Relaxed structures from a DFT study of SiMe3F adsorbed on bare TiN(100)

They can include metastable forms and reference structures, such as a clean host or a free molecule. Learned potentials proposed many of the starting structures, and made any amorphous part.

A slab (C3FH9N52SiTi52), relaxed in r2SCAN+rVV10 with the first 52 atoms held:
118
Lattice="10.77 0 0 0 10.77 0 0 0 27" pbc="T T F"
N 0 0 5
Ti 2.071 0.414 5
N 4.142 0.828 5
Ti 6.213 1.243 5
N 8.285 1.657 5
Ti 10.356 2.071 5
N 1.657 2.485 5
Ti 3.728 2.9 5
N 5.799 3.314 5
Ti 7.87 3.728 5
N 9.941 4.142 5
Ti 1.243 4.557 5
N 3.314 4.971 5
Ti 5.385 5.385 5
N 7.456 5.799 5
Ti 9.527 6.213 5
N 0.828 6.628 5
Ti 2.9 7.042 5
N 4.971 7.456 5
Ti 7.042 7.87 5
N 9.113 8.285 5
Ti 0.414 8.699 5
N 2.485 9.113 5
Ti 4.557 9.527 5
N 6.628 9.941 5
Ti 8.699 10.356 5
Ti 0 0 7.112
N 2.071 0.414 7.112
Ti 4.142 0.828 7.112
N 6.213 1.243 7.112
Ti 8.285 1.657 7.112
N 10.356 2.071 7.112
Ti 1.657 2.485 7.112
N 3.728 2.9 7.112
Ti 5.799 3.314 7.112
N 7.87 3.728 7.112
Ti 9.941 4.142 7.112
N 1.243 4.557 7.112
Ti 3.314 4.971 7.112
N 5.385 5.385 7.112
Ti 7.456 5.799 7.112
N 9.527 6.213 7.112
Ti 0.828 6.628 7.112
N 2.9 7.042 7.112
Ti 4.971 7.456 7.112
N 7.042 7.87 7.112
Ti 9.113 8.285 7.112
N 0.414 8.699 7.112
Ti 2.485 9.113 7.112
N 4.557 9.527 7.112
Ti 6.628 9.941 7.112
N 8.699 10.356 7.112
N 10.769 0 9.239
Ti 2.069 0.414 9.219
N 4.144 0.829 9.239
Ti 6.223 1.247 9.229
N 8.284 1.656 9.242
Ti 10.345 2.071 9.227
N 1.655 2.485 9.24
Ti 3.732 2.9 9.222
N 5.8 3.313 9.235
Ti 7.87 3.717 9.233
N 9.941 4.141 9.237
Ti 1.243 4.556 9.222
N 3.314 4.97 9.239
Ti 5.386 5.382 9.224
N 7.457 5.797 9.236
Ti 9.528 6.21 9.221
N 0.828 6.627 9.239
Ti 2.899 7.042 9.221
N 4.971 7.456 9.239
Ti 7.042 7.872 9.218
N 9.112 8.287 9.239
Ti 0.414 8.698 9.22
N 2.485 9.114 9.238
Ti 4.556 9.528 9.22
N 6.628 9.943 9.239
Ti 8.697 10.366 9.225
Ti 0.001 0 11.229
Ti 4.139 0.826 11.226
Ti 1.659 2.485 11.228
Ti 5.795 3.314 11.233
Ti 9.945 4.143 11.228
Ti 3.311 4.971 11.23
Ti 7.456 5.807 11.22
Ti 0.827 6.629 11.229
Ti 4.97 7.457 11.229
Ti 9.113 8.286 11.228
Ti 2.485 9.113 11.229
Ti 6.627 9.939 11.228
Ti 8.286 1.652 11.279
N 2.071 0.413 11.384
N 6.205 1.239 11.375
N 10.365 2.073 11.375
N 3.726 2.899 11.387
N 7.869 3.735 11.378
N 1.244 4.557 11.386
N 5.385 5.389 11.386
N 9.526 6.215 11.387
N 2.899 7.042 11.384
N 7.041 7.871 11.384
N 0.414 8.698 11.384
N 4.555 9.526 11.384
N 8.701 10.348 11.372
F 8.285 1.65 13.562
H 6.161 4.171 13.694
H 9.055 4.774 13.804
H 5.583 2.523 14.042
C 6.201 3.347 14.414
H 10.223 3.626 14.487
C 9.234 4.074 14.626
Si 7.935 2.753 14.721
H 5.736 3.707 15.336
H 9.267 4.659 15.549
H 7.332 0.959 16.3
C 8.047 1.785 16.299
H 9.046 1.365 16.433
H 7.829 2.416 17.164

A slab (C3FH9N52SiTi52), relaxed in r2SCAN+rVV10 with the first 52 atoms held:
118
Lattice="10.77 0 0 0 10.77 0 0 0 27" pbc="T T F"
N 0 0 5
Ti 2.071 0.414 5
N 4.142 0.828 5
Ti 6.213 1.243 5
N 8.285 1.657 5
Ti 10.356 2.071 5
N 1.657 2.485 5
Ti 3.728 2.9 5
N 5.799 3.314 5
Ti 7.87 3.728 5
N 9.941 4.142 5
Ti 1.243 4.557 5
N 3.314 4.971 5
Ti 5.385 5.385 5
N 7.456 5.799 5
Ti 9.527 6.213 5
N 0.828 6.628 5
Ti 2.9 7.042 5
N 4.971 7.456 5
Ti 7.042 7.87 5
N 9.113 8.285 5
Ti 0.414 8.699 5
N 2.485 9.113 5
Ti 4.557 9.527 5
N 6.628 9.941 5
Ti 8.699 10.356 5
Ti 0 0 7.112
N 2.071 0.414 7.112
Ti 4.142 0.828 7.112
N 6.213 1.243 7.112
Ti 8.285 1.657 7.112
N 10.356 2.071 7.112
Ti 1.657 2.485 7.112
N 3.728 2.9 7.112
Ti 5.799 3.314 7.112
N 7.87 3.728 7.112
Ti 9.941 4.142 7.112
N 1.243 4.557 7.112
Ti 3.314 4.971 7.112
N 5.385 5.385 7.112
Ti 7.456 5.799 7.112
N 9.527 6.213 7.112
Ti 0.828 6.628 7.112
N 2.9 7.042 7.112
Ti 4.971 7.456 7.112
N 7.042 7.87 7.112
Ti 9.113 8.285 7.112
N 0.414 8.699 7.112
Ti 2.485 9.113 7.112
N 4.557 9.527 7.112
Ti 6.628 9.941 7.112
N 8.699 10.356 7.112
N 10.768 0 9.239
Ti 2.076 0.415 9.222
N 4.144 0.829 9.236
Ti 6.213 1.232 9.228
N 8.284 1.656 9.239
Ti 10.357 2.071 9.22
N 1.657 2.485 9.239
Ti 3.729 2.899 9.224
N 5.8 3.312 9.24
Ti 7.87 3.726 9.219
N 9.941 4.142 9.238
Ti 1.243 4.557 9.221
N 3.314 4.971 9.239
Ti 5.385 5.388 9.221
N 7.455 5.801 9.239
Ti 9.526 6.213 9.22
N 0.828 6.628 9.239
Ti 2.901 7.043 9.223
N 4.971 7.457 9.236
Ti 7.039 7.88 9.228
N 9.111 8.285 9.239
Ti 0.412 8.699 9.218
N 2.487 9.114 9.236
Ti 4.567 9.53 9.232
N 6.628 9.941 9.242
Ti 8.688 10.354 9.224
Ti 10.768 0 11.228
Ti 4.141 0.832 11.231
Ti 8.285 1.658 11.228
Ti 1.655 2.485 11.229
Ti 5.801 3.318 11.227
Ti 9.941 4.142 11.229
Ti 3.314 4.97 11.23
Ti 7.458 5.798 11.227
Ti 0.827 6.627 11.229
Ti 4.971 7.452 11.23
Ti 9.115 8.284 11.229
Ti 2.478 9.112 11.22
Ti 6.633 9.942 11.279
N 2.069 0.413 11.386
N 6.213 1.252 11.375
N 10.356 2.072 11.384
N 3.727 2.902 11.387
N 7.871 3.729 11.385
N 1.242 4.556 11.384
N 5.385 5.385 11.387
N 9.528 6.212 11.384
N 2.897 7.042 11.386
N 7.045 7.862 11.376
N 0.413 8.698 11.384
N 4.55 9.525 11.378
N 8.707 10.358 11.371
F 6.639 9.948 13.56
H 3.496 0.105 13.724
H 4.059 7.975 13.775
H 4.754 1.281 14.168
H 5.624 7.349 14.334
C 4.251 0.359 14.476
C 4.817 8.053 14.561
Si 5.496 9.773 14.72
H 3.715 0.576 15.404
H 4.351 7.724 15.494
H 6.907 0.211 16.342
C 6.439 9.995 16.302
H 7.227 9.245 16.398
H 5.781 9.901 17.169

A slab (C3FH9N52SiTi52), relaxed in r2SCAN+rVV10 with the first 52 atoms held:
118
Lattice="10.77 0 0 0 10.77 0 0 0 27" pbc="T T F"
N 0 0 5
Ti 2.071 0.414 5
N 4.142 0.828 5
Ti 6.213 1.243 5
N 8.285 1.657 5
Ti 10.356 2.071 5
N 1.657 2.485 5
Ti 3.728 2.9 5
N 5.799 3.314 5
Ti 7.87 3.728 5
N 9.941 4.142 5
Ti 1.243 4.557 5
N 3.314 4.971 5
Ti 5.385 5.385 5
N 7.456 5.799 5
Ti 9.527 6.213 5
N 0.828 6.628 5
Ti 2.9 7.042 5
N 4.971 7.456 5
Ti 7.042 7.87 5
N 9.113 8.285 5
Ti 0.414 8.699 5
N 2.485 9.113 5
Ti 4.557 9.527 5
N 6.628 9.941 5
Ti 8.699 10.356 5
Ti 0 0 7.112
N 2.071 0.414 7.112
Ti 4.142 0.828 7.112
N 6.213 1.243 7.112
Ti 8.285 1.657 7.112
N 10.356 2.071 7.112
Ti 1.657 2.485 7.112
N 3.728 2.9 7.112
Ti 5.799 3.314 7.112
N 7.87 3.728 7.112
Ti 9.941 4.142 7.112
N 1.243 4.557 7.112
Ti 3.314 4.971 7.112
N 5.385 5.385 7.112
Ti 7.456 5.799 7.112
N 9.527 6.213 7.112
Ti 0.828 6.628 7.112
N 2.9 7.042 7.112
Ti 4.971 7.456 7.112
N 7.042 7.87 7.112
Ti 9.113 8.285 7.112
N 0.414 8.699 7.112
Ti 2.485 9.113 7.112
N 4.557 9.527 7.112
Ti 6.628 9.941 7.112
N 8.699 10.356 7.112
Ti 2.072 0.413 9.22
N 4.143 0.828 9.238
Ti 6.214 1.243 9.22
N 8.285 1.655 9.239
Ti 10.356 2.069 9.218
N 1.657 2.486 9.239
Ti 3.728 2.899 9.221
N 5.8 3.314 9.239
Ti 7.87 3.731 9.221
N 9.941 4.144 9.236
Ti 1.242 4.56 9.225
N 3.314 4.971 9.239
Ti 5.385 5.386 9.222
N 7.456 5.801 9.237
Ti 9.528 6.224 9.233
N 0.828 6.628 9.234
Ti 2.895 7.042 9.222
N 4.972 7.457 9.24
Ti 7.053 7.871 9.226
N 9.114 8.285 9.242
Ti 0.405 8.694 9.229
N 2.484 9.112 9.239
Ti 4.559 9.527 9.219
N 6.629 9.941 9.239
Ti 8.701 10.345 9.225
N 0 10.768 9.239
Ti 0.001 0.002 11.228
Ti 4.143 0.828 11.229
Ti 8.285 1.655 11.228
Ti 1.657 2.484 11.229
Ti 5.801 3.313 11.229
Ti 9.941 4.134 11.22
Ti 3.317 4.971 11.229
Ti 7.453 5.799 11.228
Ti 0.833 6.628 11.233
Ti 4.969 7.457 11.228
Ti 2.489 9.116 11.226
Ti 6.627 9.942 11.229
Ti 9.112 8.289 11.28
N 2.073 0.415 11.384
N 6.213 1.243 11.384
N 10.357 2.07 11.384
N 3.729 2.899 11.384
N 7.871 3.727 11.387
N 1.243 4.552 11.385
N 5.384 5.384 11.386
N 9.528 6.206 11.378
N 2.902 7.042 11.386
N 7.033 7.868 11.375
N 0.423 8.703 11.375
N 4.557 9.528 11.384
N 8.697 10.364 11.372
F 9.119 8.283 13.564
H 0.51 5.779 13.67
H 8.385 5.175 13.837
H 1.077 7.442 13.969
C 0.48 6.618 14.374
H 7.235 6.292 14.596
C 8.236 5.859 14.679
Si 9.52 7.197 14.723
H 0.978 6.28 15.287
H 8.261 5.26 15.593
C 9.447 8.181 16.294
H 10.155 9.011 16.263
H 8.45 8.595 16.455
H 9.697 7.561 17.158

A slab (C3FH9N52SiTi52), relaxed in r2SCAN+rVV10 with the first 52 atoms held:
118
Lattice="10.77 0 0 0 10.77 0 0 0 27" pbc="T T F"
N 0 0 5
Ti 2.071 0.414 5
N 4.142 0.828 5
Ti 6.213 1.243 5
N 8.285 1.657 5
Ti 10.356 2.071 5
N 1.657 2.485 5
Ti 3.728 2.9 5
N 5.799 3.314 5
Ti 7.87 3.728 5
N 9.941 4.142 5
Ti 1.243 4.557 5
N 3.314 4.971 5
Ti 5.385 5.385 5
N 7.456 5.799 5
Ti 9.527 6.213 5
N 0.828 6.628 5
Ti 2.9 7.042 5
N 4.971 7.456 5
Ti 7.042 7.87 5
N 9.113 8.285 5
Ti 0.414 8.699 5
N 2.485 9.113 5
Ti 4.557 9.527 5
N 6.628 9.941 5
Ti 8.699 10.356 5
Ti 0 0 7.112
N 2.071 0.414 7.112
Ti 4.142 0.828 7.112
N 6.213 1.243 7.112
Ti 8.285 1.657 7.112
N 10.356 2.071 7.112
Ti 1.657 2.485 7.112
N 3.728 2.9 7.112
Ti 5.799 3.314 7.112
N 7.87 3.728 7.112
Ti 9.941 4.142 7.112
N 1.243 4.557 7.112
Ti 3.314 4.971 7.112
N 5.385 5.385 7.112
Ti 7.456 5.799 7.112
N 9.527 6.213 7.112
Ti 0.828 6.628 7.112
N 2.9 7.042 7.112
Ti 4.971 7.456 7.112
N 7.042 7.87 7.112
Ti 9.113 8.285 7.112
N 0.414 8.699 7.112
Ti 2.485 9.113 7.112
N 4.557 9.527 7.112
Ti 6.628 9.941 7.112
N 8.699 10.356 7.112
N 0 -0.001 9.238
Ti 2.066 0.413 9.225
N 4.141 0.828 9.239
Ti 6.215 1.243 9.22
N 8.285 1.656 9.238
Ti 10.357 2.064 9.226
N 1.657 2.485 9.238
Ti 3.728 2.9 9.221
N 5.799 3.314 9.239
Ti 7.87 3.729 9.22
N 9.941 4.142 9.24
Ti 1.243 4.555 9.219
N 3.313 4.971 9.238
Ti 5.384 5.385 9.221
N 7.456 5.8 9.239
Ti 9.527 6.22 9.224
N 0.828 6.629 9.239
Ti 2.898 7.042 9.219
N 4.971 7.457 9.239
Ti 7.047 7.872 9.226
N 9.114 8.285 9.238
Ti 0.408 8.704 9.233
N 2.484 9.113 9.239
Ti 4.556 9.527 9.219
N 6.629 9.942 9.238
Ti 8.706 10.352 9.233
Ti 0.004 0.001 11.25
Ti 4.141 0.828 11.23
Ti 8.28 1.661 11.226
Ti 1.659 2.489 11.229
Ti 5.798 3.313 11.23
Ti 9.941 4.144 11.229
Ti 3.314 4.972 11.229
Ti 7.455 5.795 11.229
Ti 0.832 6.625 11.228
Ti 4.97 7.456 11.229
Ti 9.113 8.28 11.248
Ti 2.49 9.111 11.228
Ti 6.623 9.945 11.226
N 2.076 0.416 11.377
N 6.212 1.244 11.384
N 10.354 2.078 11.376
N 3.728 2.9 11.382
N 7.869 3.728 11.383
N 1.243 4.557 11.382
N 5.384 5.385 11.382
N 9.528 6.209 11.379
N 2.901 7.041 11.382
N 7.035 7.869 11.375
N 0.42 8.695 11.385
N 4.556 9.527 11.383
N 8.694 10.358 11.387
H 10.384 0.836 13.55
H 8.168 8.365 13.56
H 0.636 10.155 13.802
H 9.857 7.879 13.893
H 7.419 0.49 14.068
C 10.722 0.092 14.283
C 8.951 8.315 14.326
H 0.533 0.645 15.026
C 7.755 0.281 15.09
H 8.586 7.614 15.082
Si 9.278 9.989 15.076
H 7.943 1.24 15.579
H 6.932 10.563 15.616
F 9.697 9.724 16.608

A slab (C3FH9N52SiTi52), relaxed in rev-vdW-DF2 with the first 52 atoms held:
118
Lattice="10.7851 0 0 0 10.7851 0 0 0 27.0378" pbc="T T F"
N 0 0 5.007
Ti 2.074 0.415 5.007
N 4.148 0.829 5.007
Ti 6.222 1.245 5.007
N 8.297 1.659 5.007
Ti 10.37 2.074 5.007
N 1.659 2.489 5.007
Ti 3.733 2.904 5.007
N 5.807 3.319 5.007
Ti 7.881 3.733 5.007
N 9.955 4.148 5.007
Ti 1.245 4.563 5.007
N 3.319 4.978 5.007
Ti 5.393 5.393 5.007
N 7.466 5.807 5.007
Ti 9.54 6.222 5.007
N 0.829 6.637 5.007
Ti 2.904 7.052 5.007
N 4.978 7.466 5.007
Ti 7.052 7.881 5.007
N 9.126 8.297 5.007
Ti 0.415 8.711 5.007
N 2.489 9.126 5.007
Ti 4.563 9.54 5.007
N 6.637 9.955 5.007
Ti 8.711 10.37 5.007
Ti 0 0 7.122
N 2.074 0.415 7.122
Ti 4.148 0.829 7.122
N 6.222 1.245 7.122
Ti 8.297 1.659 7.122
N 10.37 2.074 7.122
Ti 1.659 2.489 7.122
N 3.733 2.904 7.122
Ti 5.807 3.319 7.122
N 7.881 3.733 7.122
Ti 9.955 4.148 7.122
N 1.245 4.563 7.122
Ti 3.319 4.978 7.122
N 5.393 5.393 7.122
Ti 7.466 5.807 7.122
N 9.54 6.222 7.122
Ti 0.829 6.637 7.122
N 2.904 7.052 7.122
Ti 4.978 7.466 7.122
N 7.052 7.881 7.122
Ti 9.126 8.297 7.122
N 0.415 8.711 7.122
Ti 2.489 9.126 7.122
N 4.563 9.54 7.122
Ti 6.637 9.955 7.122
N 8.711 10.37 7.122
Ti 2.077 0.415 9.231
N 4.149 0.83 9.248
Ti 6.223 1.234 9.236
Ti 10.371 2.074 9.23
Ti 3.734 2.903 9.232
Ti 7.881 3.731 9.228
Ti 1.244 4.563 9.23
Ti 5.393 5.395 9.23
Ti 9.54 6.221 9.23
Ti 2.905 7.052 9.232
N 4.978 7.467 9.248
Ti 7.049 7.891 9.236
Ti 0.412 8.711 9.228
N 2.49 9.126 9.249
Ti 4.573 9.543 9.24
Ti 8.701 10.369 9.234
N 10.783 0 9.253
N 8.296 1.658 9.253
N 1.659 2.489 9.252
N 5.808 3.317 9.253
N 9.955 4.148 9.252
N 3.319 4.978 9.252
N 7.466 5.809 9.253
N 0.829 6.637 9.252
N 9.124 8.296 9.253
N 6.637 9.955 9.255
Ti 10.784 0 11.243
Ti 4.147 0.833 11.241
Ti 8.297 1.661 11.244
Ti 1.658 2.489 11.244
Ti 5.808 3.321 11.243
Ti 9.955 4.148 11.244
Ti 3.319 4.976 11.245
Ti 7.468 5.806 11.242
Ti 0.829 6.636 11.244
Ti 4.978 7.462 11.241
Ti 9.128 8.296 11.244
Ti 2.482 9.125 11.236
Ti 6.64 9.956 11.292
N 2.073 0.414 11.401
N 6.22 1.253 11.39
N 10.371 2.074 11.398
N 3.733 2.905 11.4
N 7.882 3.734 11.399
N 1.244 4.562 11.398
N 5.393 5.392 11.4
N 9.541 6.221 11.398
N 2.902 7.052 11.401
N 7.054 7.873 11.389
N 0.414 8.71 11.398
N 4.556 9.539 11.393
N 8.719 10.372 11.386
F 6.655 9.958 13.616
H 3.555 0.088 13.832
H 4.141 7.947 13.848
H 4.747 1.282 14.43
H 5.678 7.302 14.498
C 4.269 0.312 14.642
C 4.868 8.028 14.673
Si 5.552 9.756 14.832
H 3.682 0.426 15.568
H 4.346 7.727 15.596
H 7.019 0.181 16.425
H 7.362 9.22 16.442
C 6.558 9.969 16.388
H 5.927 9.854 17.283

A slab (C3FH9N52SiTi52), relaxed in vdW-DF2 with the first 52 atoms held:
118
Lattice="11.0371 0 0 0 11.0371 0 0 0 27.6696" pbc="T T F"
N 0 0 5.124
Ti 2.122 0.424 5.124
N 4.245 0.849 5.124
Ti 6.367 1.274 5.124
N 8.491 1.698 5.124
Ti 10.613 2.122 5.124
N 1.698 2.547 5.124
Ti 3.821 2.972 5.124
N 5.943 3.396 5.124
Ti 8.065 3.821 5.124
N 10.188 4.245 5.124
Ti 1.274 4.67 5.124
N 3.396 5.094 5.124
Ti 5.519 5.519 5.124
N 7.641 5.943 5.124
Ti 9.763 6.367 5.124
N 0.849 6.792 5.124
Ti 2.972 7.217 5.124
N 5.094 7.641 5.124
Ti 7.217 8.065 5.124
N 9.339 8.491 5.124
Ti 0.424 8.915 5.124
N 2.547 9.339 5.124
Ti 4.67 9.763 5.124
N 6.792 10.188 5.124
Ti 8.915 10.613 5.124
Ti 0 0 7.288
N 2.122 0.424 7.288
Ti 4.245 0.849 7.288
N 6.367 1.274 7.288
Ti 8.491 1.698 7.288
N 10.613 2.122 7.288
Ti 1.698 2.547 7.288
N 3.821 2.972 7.288
Ti 5.943 3.396 7.288
N 8.065 3.821 7.288
Ti 10.188 4.245 7.288
N 1.274 4.67 7.288
Ti 3.396 5.094 7.288
N 5.519 5.519 7.288
Ti 7.641 5.943 7.288
N 9.763 6.367 7.288
Ti 0.849 6.792 7.288
N 2.972 7.217 7.288
Ti 5.094 7.641 7.288
N 7.217 8.065 7.288
Ti 9.339 8.491 7.288
N 0.424 8.915 7.288
Ti 2.547 9.339 7.288
N 4.67 9.763 7.288
Ti 6.792 10.188 7.288
N 8.915 10.613 7.288
Ti 2.125 0.425 9.447
Ti 10.613 2.122 9.448
Ti 3.821 2.972 9.449
Ti 8.066 3.818 9.446
Ti 1.273 4.67 9.448
Ti 5.519 5.521 9.447
Ti 9.763 6.367 9.448
Ti 2.971 7.217 9.45
Ti 0.421 8.915 9.445
N 11.035 -0.001 9.481
N 4.246 0.849 9.475
Ti 6.369 1.26 9.456
N 8.49 1.697 9.48
N 1.698 2.547 9.479
N 5.944 3.394 9.481
N 10.187 4.245 9.479
N 3.397 5.094 9.479
N 7.641 5.945 9.48
N 0.849 6.793 9.48
N 5.094 7.642 9.474
Ti 7.214 8.079 9.457
N 9.338 8.49 9.48
N 2.549 9.34 9.478
Ti 4.683 9.765 9.461
N 6.793 10.188 9.481
Ti 8.901 10.611 9.455
Ti 11.036 0 11.515
Ti 4.242 0.855 11.508
Ti 8.492 1.701 11.514
Ti 1.695 2.546 11.515
Ti 5.945 3.398 11.514
Ti 10.187 4.246 11.515
Ti 3.396 5.091 11.515
Ti 7.643 5.942 11.513
Ti 0.85 6.792 11.515
Ti 5.093 7.634 11.508
Ti 9.343 8.488 11.515
Ti 2.541 9.339 11.508
N 6.365 1.283 11.646
N 7.218 8.056 11.646
Ti 6.796 10.189 11.569
N 8.924 10.615 11.642
N 2.122 0.425 11.657
N 10.613 2.123 11.653
N 3.82 2.972 11.655
N 8.066 3.821 11.654
N 1.273 4.669 11.653
N 5.518 5.518 11.655
N 9.765 6.366 11.654
N 2.97 7.216 11.657
N 0.425 8.914 11.654
N 4.661 9.762 11.653
F 6.82 10.195 13.938
H 4.44 8.097 14.344
H 3.808 0.036 14.407
H 5.994 7.473 14.932
H 4.935 1.207 15.116
C 5.188 8.184 15.138
C 4.507 0.207 15.231
Si 5.852 9.935 15.274
H 4.706 7.881 16.073
H 3.927 0.196 16.16
H 7.451 0.11 16.746
H 7.829 9.421 16.693
C 7.012 10.146 16.735
H 6.482 10 17.68
